Relaxed structures from a DFT study of Sn on Ga's site at the threading edge (a-type) dislocation in GaN (P63mc)

They can include metastable forms and reference structures, such as a clean host or a free molecule. Learned potentials proposed many of the starting structures, and made any amorphous part.

The defect in the dipole's cell (Ga339N340Sn, charge +1), relaxed in r2SCAN:
680
Lattice="27.1054 0 -0.0001 1.511 27.6512 -0.0001 0 0 10.3674" pbc="T T T"
Ga 16.178 1.628 0.001
Ga 19.52 1.567 0.001
Ga 22.871 1.619 0.001
Ga 12.812 1.776 0.001
Ga 26.255 1.761 0.001
Ga 2.559 1.938 0
Ga 9.423 1.95 0
Ga 4.123 4.737 -0.001
Ga 7.865 4.755 0
Ga 17.973 9.809 0
Ga 21.074 9.774 0
Ga 14.91 9.946 -0.001
Ga 24.166 9.852 0
Ga 19.519 12.543 0.002
Ga 22.58 12.564 0.002
Ga 16.495 12.692 0
Ga 25.59 12.763 -0.001
Ga 13.5 12.895 -0.001
Ga 21.038 15.253 0.001
Ga 18.051 15.418 0.002
Ga 24.021 15.462 0.001
Ga 15.076 15.659 0.002
Ga 26.984 15.762 0.001
Ga 12.078 15.861 0.002
Ga 2.898 15.971 0.001
Ga 9.046 16.013 0.001
Ga 5.97 16.054 0
Ga 19.647 18.085 0.002
Ga 22.416 18.102 0.002
Ga 16.724 18.401 0.009
Ga 25.336 18.462 0.009
Ga 13.695 18.601 0.005
Ga 1.276 18.678 0.005
Ga 10.621 18.745 0.003
Ga 4.38 18.793 0.003
Ga 7.507 18.814 0.002
Ga 18.806 21.062 0.011
Ga 23.253 21.084 0.01
Ga 15.556 21.28 0.005
Ga 26.518 21.326 0.005
Ga 12.331 21.446 0.002
Ga 2.662 21.487 0.002
Ga 9.115 21.541 0.001
Ga 5.894 21.557 0.001
Ga 17.466 23.909 0.018
Ga 24.604 23.928 0.018
Ga 14.124 24.08 0.004
Ga 27.967 24.104 0.005
Ga 4.203 24.244 0.002
Ga 10.801 24.229 0.001
Ga 7.506 24.285 0.001
Ga 19.312 26.531 0.009
Ga 22.754 26.534 0.009
Ga 15.923 26.673 0.005
Ga 26.157 26.678 0.006
Ga 2.45 26.847 0.003
Ga 12.545 26.843 0.003
Ga 5.837 26.996 0
Ga 9.173 26.994 0
N 5.212 7.796 1.949
N 6.78 7.807 1.95
N 17.977 9.817 1.945
N 21.077 9.78 1.944
N 24.17 9.86 1.943
N 14.906 9.956 1.946
N 11.877 10.146 1.943
N 27.211 10.055 1.941
N 3.035 10.376 1.921
N 8.942 10.419 1.922
N 5.988 10.65 1.897
N 19.526 12.562 1.937
N 22.573 12.583 1.936
N 16.503 12.706 1.941
N 25.582 12.776 1.938
N 13.509 12.916 1.944
N 1.436 13.067 1.935
N 10.533 13.137 1.937
N 4.438 13.294 1.927
N 7.526 13.315 1.927
N 21.037 15.295 1.921
N 18.047 15.43 1.934
N 24.022 15.473 1.932
N 15.083 15.684 1.945
N 26.974 15.781 1.941
N 12.087 15.88 1.943
N 2.886 15.99 1.939
N 9.058 16.032 1.94
N 5.97 16.069 1.939
N 19.572 18.112 1.915
N 22.487 18.129 1.914
N 16.69 18.436 1.944
N 25.367 18.493 1.942
N 13.683 18.62 1.947
N 1.286 18.694 1.945
N 4.384 18.802 1.946
N 7.51 18.822 1.946
N 10.622 18.758 1.946
N 18.577 21.149 1.939
N 23.476 21.17 1.938
N 19.521 1.532 1.965
N 16.19 1.59 1.966
N 22.86 1.576 1.966
N 12.816 1.748 1.965
N 26.252 1.728 1.965
N 2.561 1.911 1.967
N 9.421 1.926 1.968
N 5.995 2.088 1.974
N 17.881 4.279 1.959
N 21.165 4.265 1.959
N 24.474 4.336 1.96
N 14.585 4.373 1.961
N 0.731 4.496 1.962
N 11.241 4.536 1.963
N 4.168 4.708 1.971
N 7.817 4.727 1.972
N 19.524 7.01 1.952
N 22.734 7.031 1.952
N 16.322 7.075 1.953
N 25.956 7.145 1.953
N 13.12 7.214 1.954
N 2.093 7.361 1.95
N 9.892 7.414 1.951
N 15.485 21.298 1.954
N 26.585 21.34 1.953
N 12.312 21.448 1.954
N 2.681 21.484 1.954
N 9.113 21.538 1.954
N 5.899 21.552 1.954
N 17.5 23.887 1.977
N 24.57 23.902 1.977
N 14.129 24.065 1.965
N 27.963 24.083 1.964
N 4.201 24.225 1.962
N 10.805 24.212 1.962
N 7.507 24.27 1.962
N 19.349 26.462 1.975
N 22.715 26.462 1.975
N 15.937 26.639 1.968
N 26.144 26.639 1.968
N 2.445 26.816 1.966
N 12.552 26.816 1.966
N 5.831 26.969 1.967
N 9.179 26.969 1.967
N 21.03 23.634 2.056
Ga 19.914 19.931 2.501
Ga 22.143 19.947 2.5
Ga 17.846 0.689 2.595
Ga 21.196 0.688 2.595
Ga 14.465 0.834 2.595
Ga 24.592 0.831 2.595
Ga 0.893 1.004 2.595
Ga 11.08 1.008 2.595
Ga 4.309 1.173 2.592
Ga 7.679 1.175 2.591
Ga 16.214 3.446 2.592
Ga 19.52 3.389 2.592
Ga 22.833 3.43 2.592
Ga 12.877 3.593 2.592
Ga 26.189 3.57 2.592
Ga 2.485 3.754 2.596
Ga 9.496 3.772 2.596
Ga 5.995 3.969 2.596
Ga 17.907 6.127 2.591
Ga 21.135 6.111 2.591
Ga 14.684 6.221 2.591
Ga 24.375 6.18 2.59
Ga 0.531 6.335 2.589
Ga 11.447 6.38 2.589
Ga 3.82 6.533 2.59
Ga 8.174 6.555 2.592
Ga 16.401 8.918 2.594
Ga 19.519 8.85 2.593
Ga 22.65 8.87 2.593
Ga 25.758 8.982 2.594
Ga 13.322 9.059 2.594
Ga 1.701 9.187 2.594
Ga 10.29 9.248 2.594
Ga 4.611 9.553 2.587
Ga 7.378 9.57 2.586
Ga 17.979 11.648 2.594
Ga 21.057 11.608 2.593
Ga 24.132 11.69 2.593
Ga 14.944 11.799 2.593
Ga 27.153 11.895 2.591
Ga 11.945 11.997 2.591
Ga 3.009 12.197 2.59
Ga 8.972 12.24 2.589
Ga 5.988 12.406 2.589
Ga 19.511 14.375 2.592
Ga 22.575 14.396 2.591
Ga 16.498 14.536 2.592
Ga 25.584 14.604 2.591
Ga 13.522 14.763 2.592
Ga 1.44 14.895 2.591
Ga 10.528 14.967 2.591
Ga 4.448 15.096 2.592
Ga 7.507 15.118 2.592
Ga 21.036 17.087 2.579
Ga 18.056 17.243 2.59
Ga 24.015 17.285 2.59
Ga 15.124 17.525 2.594
Ga 26.943 17.612 2.594
Ga 12.111 17.715 2.593
Ga 2.865 17.81 2.594
Ga 5.953 17.888 2.592
Ga 9.051 17.854 2.592
Ga 16.966 20.25 2.596
Ga 25.098 20.301 2.595
Ga 13.848 20.448 2.59
Ga 1.127 20.514 2.591
Ga 4.312 20.626 2.591
Ga 7.504 20.649 2.591
Ga 10.687 20.586 2.59
Ga 19.102 22.896 2.634
Ga 22.961 22.916 2.633
Ga 15.738 23.115 2.594
Ga 26.341 23.152 2.595
Ga 2.572 23.311 2.591
Ga 12.423 23.278 2.591
Ga 5.867 23.384 2.591
Ga 9.141 23.371 2.591
Ga 21.031 25.58 2.62
Ga 17.586 25.727 2.598
Ga 24.485 25.739 2.599
Ga 14.196 25.9 2.595
Ga 27.894 25.915 2.595
Ga 4.172 26.064 2.593
Ga 7.506 26.113 2.592
Ga 10.832 26.054 2.592
N 17.912 6.128 4.544
N 21.128 6.115 4.544
N 14.709 6.218 4.543
N 24.349 6.183 4.543
N 0.448 6.324 4.539
N 11.533 6.365 4.54
N 3.561 6.49 4.519
N 8.438 6.51 4.52
N 19.516 8.843 4.537
N 16.403 8.907 4.537
N 22.644 8.864 4.536
N 13.341 9.043 4.535
N 25.742 8.97 4.534
N 1.662 9.167 4.529
N 10.333 9.223 4.531
N 4.539 9.538 4.499
N 7.454 9.554 4.499
N 17.968 11.632 4.532
N 21.056 11.595 4.532
N 24.14 11.674 4.531
N 14.938 11.783 4.534
N 27.158 11.881 4.531
N 11.942 11.977 4.534
N 3.004 12.192 4.521
N 8.979 12.234 4.521
N 5.989 12.37 4.509
N 19.5 14.349 4.523
N 22.588 14.371 4.522
N 16.493 14.527 4.531
N 25.591 14.596 4.529
N 13.516 14.745 4.536
N 1.446 14.887 4.53
N 10.522 14.957 4.532
N 4.454 15.081 4.526
N 7.5 15.103 4.527
N 21.038 17.014 4.496
N 18.083 17.245 4.519
N 23.991 17.288 4.518
N 15.145 17.516 4.539
N 26.924 17.608 4.536
N 12.118 17.707 4.539
N 2.858 17.804 4.536
N 9.048 17.847 4.537
N 5.949 17.884 4.536
N 20.246 19.857 4.547
N 21.815 19.868 4.546
N 17.126 20.248 4.549
N 24.941 20.302 4.548
N 28.181 20.519 4.549
N 4.295 20.633 4.546
N 10.701 20.589 4.547
N 7.502 20.654 4.545
N 17.845 0.7 4.56
N 21.197 0.7 4.56
N 14.469 0.852 4.558
N 24.587 0.854 4.558
N 0.888 1.03 4.558
N 11.084 1.029 4.559
N 4.313 1.205 4.562
N 7.675 1.205 4.562
N 19.519 3.397 4.553
N 22.829 3.444 4.552
N 16.216 3.456 4.553
N 12.888 3.604 4.553
N 26.178 3.586 4.552
N 2.47 3.767 4.56
N 9.512 3.781 4.56
N 5.995 4.027 4.572
N 13.901 20.449 4.55
N 19.198 22.936 4.589
N 22.869 22.955 4.587
N 15.775 23.127 4.561
N 26.305 23.169 4.56
N 2.558 23.329 4.555
N 12.435 23.292 4.555
N 5.863 23.4 4.552
N 9.143 23.385 4.552
N 21.032 25.579 4.585
N 17.599 25.741 4.563
N 24.472 25.757 4.563
N 14.205 25.919 4.559
N 27.885 25.94 4.559
N 4.171 26.091 4.558
N 7.505 26.134 4.556
N 10.832 26.077 4.558
Ga 4.885 7.715 5.084
Ga 7.111 7.73 5.085
Ga 16.182 1.621 5.183
Ga 19.52 1.56 5.183
Ga 22.866 1.611 5.183
Ga 12.814 1.774 5.184
Ga 26.253 1.759 5.184
Ga 2.558 1.938 5.184
Ga 9.423 1.95 5.184
Ga 5.995 2.124 5.181
Ga 17.88 4.298 5.181
Ga 21.163 4.285 5.181
Ga 14.588 4.39 5.179
Ga 24.469 4.358 5.179
Ga 0.714 4.512 5.177
Ga 11.26 4.549 5.176
Ga 4.123 4.737 5.183
Ga 7.865 4.755 5.184
Ga 19.522 7.016 5.181
Ga 22.721 7.038 5.18
Ga 16.333 7.078 5.18
Ga 25.912 7.148 5.178
Ga 13.165 7.213 5.177
Ga 1.947 7.354 5.178
Ga 10.042 7.403 5.178
Ga 17.973 9.808 5.184
Ga 21.074 9.774 5.184
Ga 14.91 9.945 5.183
Ga 24.166 9.851 5.184
Ga 27.196 10.045 5.183
Ga 11.894 10.132 5.182
Ga 3.013 10.375 5.177
Ga 8.968 10.416 5.177
Ga 5.99 10.574 5.164
Ga 19.519 12.543 5.185
Ga 22.58 12.564 5.185
Ga 16.496 12.693 5.184
Ga 25.589 12.764 5.183
Ga 13.5 12.896 5.183
Ga 1.445 13.056 5.181
Ga 10.526 13.124 5.182
Ga 4.453 13.265 5.18
Ga 7.514 13.286 5.18
Ga 21.038 15.254 5.185
Ga 18.052 15.419 5.185
Ga 24.02 15.463 5.185
Ga 15.077 15.661 5.185
Ga 26.982 15.763 5.184
Ga 12.079 15.862 5.185
Ga 2.897 15.971 5.185
Ga 9.046 16.013 5.185
Ga 5.97 16.054 5.184
Ga 19.647 18.088 5.185
Ga 22.416 18.105 5.185
Ga 16.729 18.408 5.191
Ga 25.331 18.469 5.191
Ga 13.697 18.602 5.189
Ga 1.274 18.68 5.189
Ga 10.622 18.745 5.187
Ga 4.379 18.794 5.186
Ga 7.507 18.814 5.186
Ga 18.839 21.093 5.187
Ga 23.219 21.116 5.185
Ga 15.565 21.282 5.187
Ga 26.509 21.329 5.187
Ga 12.333 21.446 5.185
Ga 2.659 21.487 5.185
Ga 9.116 21.541 5.185
Ga 5.893 21.557 5.185
Ga 21.031 23.696 5.196
Ga 17.503 23.902 5.192
Ga 24.567 23.92 5.192
Ga 14.131 24.079 5.187
Ga 27.96 24.103 5.188
Ga 4.202 24.244 5.185
Ga 10.803 24.228 5.185
Ga 7.506 24.285 5.185
Ga 19.332 26.503 5.184
Ga 22.732 26.505 5.184
Ga 15.929 26.668 5.189
Ga 26.151 26.673 5.189
Ga 2.449 26.846 5.186
Ga 12.547 26.842 5.186
Ga 5.836 26.996 5.184
Ga 9.173 26.994 5.184
N 19.521 1.533 7.149
N 16.189 1.592 7.149
N 22.86 1.579 7.149
N 12.816 1.748 7.149
N 26.252 1.728 7.148
N 17.881 4.28 7.143
N 21.165 4.266 7.143
N 24.474 4.337 7.143
N 14.584 4.374 7.144
N 0.731 4.496 7.146
N 11.241 4.536 7.147
N 19.524 7.01 7.136
N 22.734 7.032 7.136
N 16.322 7.075 7.137
N 25.956 7.145 7.136
N 13.12 7.214 7.138
N 2.093 7.361 7.134
N 9.892 7.414 7.135
N 5.212 7.796 7.132
N 6.78 7.807 7.133
N 17.977 9.817 7.129
N 21.077 9.78 7.128
N 24.17 9.86 7.127
N 14.906 9.956 7.13
N 11.877 10.146 7.127
N 27.211 10.055 7.125
N 3.035 10.376 7.105
N 8.942 10.419 7.105
N 5.988 10.65 7.081
N 19.526 12.561 7.12
N 22.573 12.583 7.12
N 16.503 12.706 7.125
N 25.582 12.776 7.122
N 13.509 12.916 7.127
N 1.436 13.067 7.119
N 10.533 13.137 7.12
N 4.438 13.294 7.111
N 7.526 13.315 7.111
N 21.037 15.294 7.105
N 18.047 15.43 7.117
N 24.022 15.473 7.116
N 15.083 15.684 7.128
N 26.974 15.781 7.124
N 12.087 15.88 7.127
N 2.886 15.99 7.123
N 9.058 16.032 7.123
N 5.97 16.069 7.122
N 19.572 18.111 7.099
N 22.487 18.128 7.098
N 16.69 18.436 7.127
N 25.367 18.493 7.126
N 13.683 18.62 7.131
N 1.286 18.694 7.129
N 4.384 18.802 7.129
N 7.51 18.822 7.13
N 10.622 18.758 7.13
N 18.578 21.141 7.114
N 23.475 21.162 7.113
N 15.486 21.299 7.138
N 26.585 21.341 7.137
N 12.312 21.448 7.138
N 2.681 21.484 7.138
N 9.113 21.538 7.138
N 5.899 21.552 7.138
N 14.13 24.065 7.148
N 27.962 24.083 7.148
N 4.201 24.225 7.146
N 10.805 24.212 7.146
N 7.507 24.27 7.145
N 2.445 26.816 7.149
N 12.552 26.816 7.15
N 2.561 1.911 7.151
N 9.421 1.926 7.151
N 5.995 2.088 7.157
N 4.168 4.708 7.154
N 7.817 4.727 7.155
N 21.031 23.644 7.193
N 17.497 23.891 7.155
N 24.573 23.906 7.155
N 19.343 26.469 7.155
N 22.722 26.469 7.154
N 15.937 26.64 7.153
N 26.144 26.639 7.153
N 5.831 26.969 7.151
N 9.179 26.969 7.151
Ga 19.914 19.931 7.682
Ga 22.142 19.947 7.681
Ga 19.117 22.902 7.731
Ga 22.948 22.921 7.731
Ga 21.032 25.581 7.729
Ga 17.844 0.69 7.773
Ga 21.198 0.689 7.773
Ga 14.465 0.835 7.777
Ga 24.592 0.831 7.777
Ga 0.893 1.004 7.778
Ga 11.08 1.008 7.778
Ga 4.309 1.173 7.775
Ga 7.679 1.175 7.775
Ga 16.213 3.447 7.774
Ga 19.52 3.389 7.775
Ga 22.834 3.431 7.774
Ga 12.877 3.593 7.775
Ga 26.189 3.57 7.775
Ga 2.485 3.754 7.779
Ga 9.496 3.772 7.779
Ga 5.995 3.969 7.78
Ga 17.907 6.127 7.775
Ga 21.135 6.112 7.775
Ga 14.683 6.221 7.774
Ga 24.376 6.181 7.774
Ga 0.531 6.335 7.773
Ga 11.447 6.38 7.773
Ga 3.82 6.533 7.774
Ga 8.174 6.555 7.775
Ga 16.401 8.918 7.777
Ga 19.519 8.85 7.777
Ga 22.65 8.87 7.777
Ga 25.758 8.982 7.778
Ga 13.322 9.059 7.777
Ga 1.701 9.187 7.778
Ga 10.29 9.248 7.778
Ga 4.611 9.553 7.771
Ga 7.378 9.57 7.77
Ga 17.978 11.648 7.777
Ga 21.057 11.608 7.776
Ga 24.132 11.69 7.777
Ga 14.944 11.799 7.777
Ga 27.153 11.895 7.774
Ga 11.945 11.997 7.774
Ga 3.009 12.196 7.773
Ga 8.972 12.24 7.773
Ga 5.988 12.406 7.772
Ga 19.511 14.375 7.775
Ga 22.575 14.396 7.775
Ga 16.498 14.536 7.776
Ga 25.584 14.604 7.774
Ga 13.522 14.763 7.775
Ga 1.44 14.895 7.775
Ga 10.528 14.967 7.775
Ga 4.448 15.096 7.776
Ga 7.507 15.118 7.776
Ga 21.036 17.086 7.761
Ga 18.056 17.244 7.773
Ga 24.015 17.285 7.773
Ga 15.124 17.525 7.777
Ga 26.943 17.612 7.777
Ga 12.111 17.715 7.776
Ga 2.865 17.81 7.777
Ga 5.954 17.888 7.776
Ga 9.051 17.854 7.776
Ga 16.967 20.251 7.771
Ga 25.096 20.301 7.771
Ga 13.848 20.449 7.772
Ga 1.127 20.514 7.773
Ga 4.312 20.626 7.774
Ga 7.504 20.649 7.774
Ga 10.687 20.586 7.774
Ga 15.741 23.116 7.771
Ga 26.338 23.154 7.772
Ga 2.571 23.311 7.774
Ga 12.423 23.278 7.773
Ga 5.867 23.384 7.774
Ga 9.141 23.371 7.774
Ga 17.587 25.727 7.776
Ga 24.484 25.739 7.777
Ga 14.197 25.9 7.777
Ga 27.894 25.916 7.777
Ga 4.172 26.064 7.776
Ga 7.506 26.113 7.775
Ga 10.832 26.054 7.776
N 17.841 0.711 9.742
N 21.201 0.712 9.742
N 14.468 0.855 9.741
N 24.587 0.856 9.741
N 0.888 1.031 9.742
N 11.083 1.029 9.742
N 4.313 1.205 9.746
N 7.675 1.205 9.746
N 19.519 3.401 9.736
N 22.831 3.449 9.735
N 16.215 3.461 9.736
N 12.887 3.605 9.736
N 26.179 3.587 9.736
N 2.471 3.767 9.743
N 9.512 3.781 9.744
N 17.912 6.13 9.728
N 21.128 6.116 9.728
N 14.709 6.22 9.727
N 24.35 6.184 9.726
N 0.448 6.325 9.723
N 11.533 6.365 9.723
N 3.562 6.49 9.703
N 8.438 6.51 9.704
N 19.516 8.844 9.721
N 16.403 8.907 9.721
N 22.644 8.864 9.72
N 13.341 9.043 9.719
N 25.742 8.97 9.717
N 1.662 9.167 9.713
N 10.333 9.223 9.714
N 4.539 9.538 9.682
N 7.454 9.554 9.683
N 17.968 11.632 9.716
N 21.056 11.596 9.715
N 24.14 11.674 9.714
N 14.938 11.783 9.718
N 27.158 11.881 9.715
N 11.942 11.977 9.718
N 3.005 12.191 9.704
N 8.979 12.234 9.705
N 5.99 12.37 9.692
N 19.5 14.35 9.706
N 22.588 14.371 9.706
N 16.493 14.527 9.714
N 25.591 14.596 9.713
N 13.515 14.745 9.719
N 1.447 14.887 9.713
N 10.522 14.957 9.715
N 4.454 15.081 9.71
N 7.5 15.102 9.71
N 21.038 17.014 9.678
N 18.082 17.245 9.703
N 23.992 17.288 9.702
N 15.142 17.513 9.722
N 26.927 17.606 9.719
N 12.117 17.706 9.723
N 2.859 17.804 9.72
N 9.048 17.847 9.721
N 5.95 17.884 9.719
N 20.243 19.86 9.733
N 21.817 19.871 9.733
N 17.114 20.241 9.731
N 24.953 20.295 9.729
N 13.897 20.448 9.733
N 28.185 20.518 9.732
N 4.296 20.632 9.73
N 10.7 20.588 9.73
N 7.502 20.654 9.729
N 19.132 22.9 9.721
N 22.934 22.92 9.721
N 15.766 23.125 9.743
N 26.313 23.167 9.742
N 2.561 23.329 9.738
N 12.433 23.292 9.738
N 5.863 23.4 9.736
N 9.143 23.385 9.736
N 21.032 25.644 9.726
N 17.598 25.74 9.748
N 24.473 25.756 9.748
N 14.203 25.919 9.743
N 27.887 25.94 9.742
N 4.171 26.091 9.742
N 7.505 26.134 9.74
N 10.831 26.077 9.742
N 5.995 4.027 9.756
Ga 4.885 7.715 10.267
Ga 7.111 7.73 10.268
Ga 5.99 10.574 10.348
Sn 21.03 23.65 10.336
Ga 5.995 2.124 10.364
Ga 17.88 4.3 10.365
Ga 21.164 4.287 10.365
Ga 14.587 4.393 10.363
Ga 24.47 4.361 10.363
Ga 0.714 4.513 10.361
Ga 11.259 4.549 10.36
Ga 19.522 7.017 10.365
Ga 22.721 7.039 10.364
Ga 16.332 7.079 10.364
Ga 25.913 7.149 10.362
Ga 13.165 7.214 10.361
Ga 1.947 7.354 10.361
Ga 10.041 7.403 10.362
Ga 27.196 10.046 10.366
Ga 11.894 10.132 10.366
Ga 3.014 10.375 10.36
Ga 8.968 10.416 10.36
Ga 1.446 13.055 10.365
Ga 10.526 13.123 10.365
Ga 4.453 13.264 10.364
Ga 7.514 13.286 10.364
